Relaxed crystal structures

Na3HgF5 (Cmmm), relaxed in r2SCAN:
{"group": "Cmmm", "cell": {"a": 4.644, "b": 24.199, "c": 4.461}, "sites": [["Na", "2a", 0, 0, 0], ["Na", "2c", 0.5, 0, 0.5], ["F", "2b", 0.5, 0, 0], ["F", "2d", 0, 0, 0.5], ["F", "4i", 0, 0.1, 0], ["F", "4j", 0, 0.4086, 0.5], ["Na", "4i", 0, 0.4014, 0], ["Na", "4j", 0, 0.0954, 0.5], ["Hg", "4i", 0, 0.1993, 0], ["F", "4i", 0, 0.2982, 0], ["F", "4j", 0, 0.1893, 0.5]]}

Na2HgF6 (P-1), relaxed in r2SCAN:
{"group": "P-1", "cell": {"a": 4.456, "b": 4.46, "c": 13.152, "alpha": 87.28, "beta": 90.86, "gamma": 91.92}, "sites": [["Na", "2i", 0.2529, -0.0123, 0.0905], ["Na", "2i", 0.7532, 0.4888, 0.0911], ["F", "2i", 0.7535, -0.0125, 0.0966], ["F", "2i", 0.2513, 0.4898, 0.0801], ["Hg", "2i", 0.6146, 0.1152, 0.3517], ["F", "2i", 0.6783, 0.4707, 0.2646], ["F", "2i", 0.2658, -0.0038, 0.2722], ["F", "2i", 0.9626, 0.2362, 0.4286], ["F", "2i", 0.5523, 0.7613, 0.4399]]}

Na4Hg3F13 (P-1), relaxed in r2SCAN:
{"group": "P-1", "cell": {"a": 3.702, "b": 9.19, "c": 9.367, "alpha": 68.14, "beta": 92.59, "gamma": 92.12}, "sites": [["F", "1a", 0, 0, 0], ["Na", "2i", 0.5735, 0.1865, 0.8191], ["Na", "2i", 0.0354, 0.145, 0.1509], ["Hg", "1g", 0, 0.5, 0.5], ["Hg", "1e", 0.5, 0.5, 0], ["Hg", "1f", 0.5, 0, 0.5], ["F", "2i", 0.5396, 0.2715, 0.0121], ["F", "2i", 0.5358, 0.997, 0.2798], ["F", "2i", 0.0762, 0.3421, 0.7252], ["F", "2i", 0.421, 0.6481, 0.5091], ["F", "2i", 0.0929, 0.4099, 0.1504], ["F", "2i", 0.0818, 0.148, 0.404]]}

Na2Hg3F12 (P-1), relaxed in r2SCAN:
{"group": "P-1", "cell": {"a": 3.917, "b": 9.352, "c": 11.052, "alpha": 39.02, "beta": 87.35, "gamma": 89.18}, "sites": [["Na", "2i", 0.5385, 0.6735, 0.1416], ["Hg", "1c", 0, 0.5, 0], ["Hg", "2i", 0.0779, 0.8037, 0.3556], ["F", "2i", 0.2769, 0.9397, 0.112], ["F", "2i", 0.0643, 0.7449, 0.9716], ["F", "2i", 0.5815, 0.4022, 0.17], ["F", "2i", 0.73, 0.6382, 0.3687], ["F", "2i", 0.4357, 0.9654, 0.3373], ["F", "2i", 0.9082, 0.6291, 0.6167]]}

Na2Hg3F12 (C2/m), relaxed in r2SCAN:
{"group": "C2/m", "cell": {"a": 6.381, "b": 4.658, "c": 17.462, "beta": 92.37}, "sites": [["Hg", "2a", 0, 0, 0], ["Hg", "4i", 0.6067, 0, 0.3334], ["Na", "4i", 0.3055, 0, 0.167], ["F", "4i", 0.9617, 0, 0.1166], ["F", "4i", 0.3161, 0, 0.0343], ["F", "4i", 0.6484, 0, 0.2184], ["F", "4i", 0.2983, 0, 0.2994], ["F", "4i", 0.915, 0, 0.3571], ["F", "4i", 0.5529, 0, 0.4426]]}

NaHg2F7 (P1), relaxed in r2SCAN:
{"group": "P1", "cell": {"a": 3.986, "b": 3.963, "c": 17.849, "alpha": 89.39, "beta": 83.45, "gamma": 88.35}, "sites": [["Hg", "1a", 0, 0, 0], ["Hg", "1a", 0.4107, 0.4903, 0.1674], ["Hg", "1a", 0.1946, 0.4136, 0.4601], ["Hg", "1a", 0.2985, 0.1536, 0.7018], ["Na", "1a", 0.8683, 1.0106, 0.2999], ["Na", "1a", 0.627, 0.5605, 0.8583], ["F", "1a", 0.8616, 0.4026, 0.0776], ["F", "1a", 0.3615, 0.9021, 0.0784], ["F", "1a", 0.8992, 0.5134, 0.2317], ["F", "1a", 0.4021, 1.0104, 0.2331], ["F", "1a", 0.8626, 0.522, 0.3876], ["F", "1a", 0.3536, 1.0399, 0.3901], ["F", "1a", 1.0328, 0.8023, 0.521], ["F", "1a", 0.5423, 0.3017, 0.5257], ["F", "1a", 0.9485, 0.2643, 0.6361], ["F", "1a", 0.4597, 0.7618, 0.6411], ["F", "1a", 0.6321, 0.047, 0.7749], ["F", "1a", 0.1411, 0.5289, 0.7728], ["F", "1a", 0.1029, 0.5723, 0.9293], ["F", "1a", 0.6051, 0.0691, 0.9302]]}

Hg3F7 (C2/m), relaxed in r2SCAN:
{"group": "C2/m", "cell": {"a": 6.663, "b": 3.82, "c": 23.378, "beta": 92.56}, "sites": [["Hg", "4i", 0.1788, 0, 0.0713], ["Hg", "4i", 0.5364, 0, 0.2139], ["Hg", "4i", 0.8941, 0, 0.3568], ["F", "4i", 0.8395, 0, 0.0351], ["F", "4i", 0.5181, 0, 0.1075], ["F", "4i", 0.1971, 0, 0.1778], ["F", "4i", 0.8757, 0, 0.25], ["F", "4i", 0.5547, 0, 0.3208], ["F", "4i", 0.2334, 0, 0.3923], ["F", "4i", 0.9074, 0, 0.4847]]}

NaHg4F5 (Pmn21), relaxed in r2SCAN:
{"group": "Pmn2_1", "cell": {"a": 3.622, "b": 26.345, "c": 3.608}, "sites": [["Na", "2a", 0, 0.9611, 0.08], ["Hg", "2a", 0, 0.138, -0.004], ["Hg", "2a", 0, 0.2334, -0.1354], ["Hg", "2a", 0, 0.6531, -0.1264], ["Hg", "2a", 0, 0.5567, -0.1361], ["F", "2a", 0, 0.0447, 0.9765], ["F", "2a", 0, 0.8854, -0.086], ["F", "2a", 0, 0.3157, -0.1324], ["F", "2a", 0, 0.7351, -0.1164], ["F", "2a", 0, 0.4749, -0.1352]]}
